Relaxed structures: CuSn with Pt on 5 of 10 Cu sites

The cell and atoms relaxed within their starting symmetry. The learned potential PET-MAD chose the sites of any additives.

The crystal (Cu5Pt5Sn10), relaxed in r2SCAN:
20
Lattice="6.7035 0.0026 0.1229 0.0033 7.1193 0.0015 0.0858 -3.5583 8.1722" pbc="T T T"
Sn 1.022 4.747 0.845
Sn 4.37 5.902 0.869
Pt 2.107 0.002 1.737
Pt 5.382 3.557 1.755
Sn 6.402 1.137 2.535
Sn 3.028 2.426 2.486
Cu 0.726 3.577 3.267
Cu 4.085 -0.006 3.353
Sn 1.755 -1.127 4.181
Sn 5.126 4.698 4.211
Pt 2.74 3.567 4.941
Pt 6.072 0.003 5.016
Sn 0.367 2.403 5.678
Sn 3.711 1.168 5.794
Cu 1.434 0.019 6.614
Cu 4.723 3.555 6.634
Sn 2.412 -2.387 7.413
Sn 5.769 -1.148 7.469
Cu 3.39 -0.005 8.181
Pt 6.745 3.548 8.22
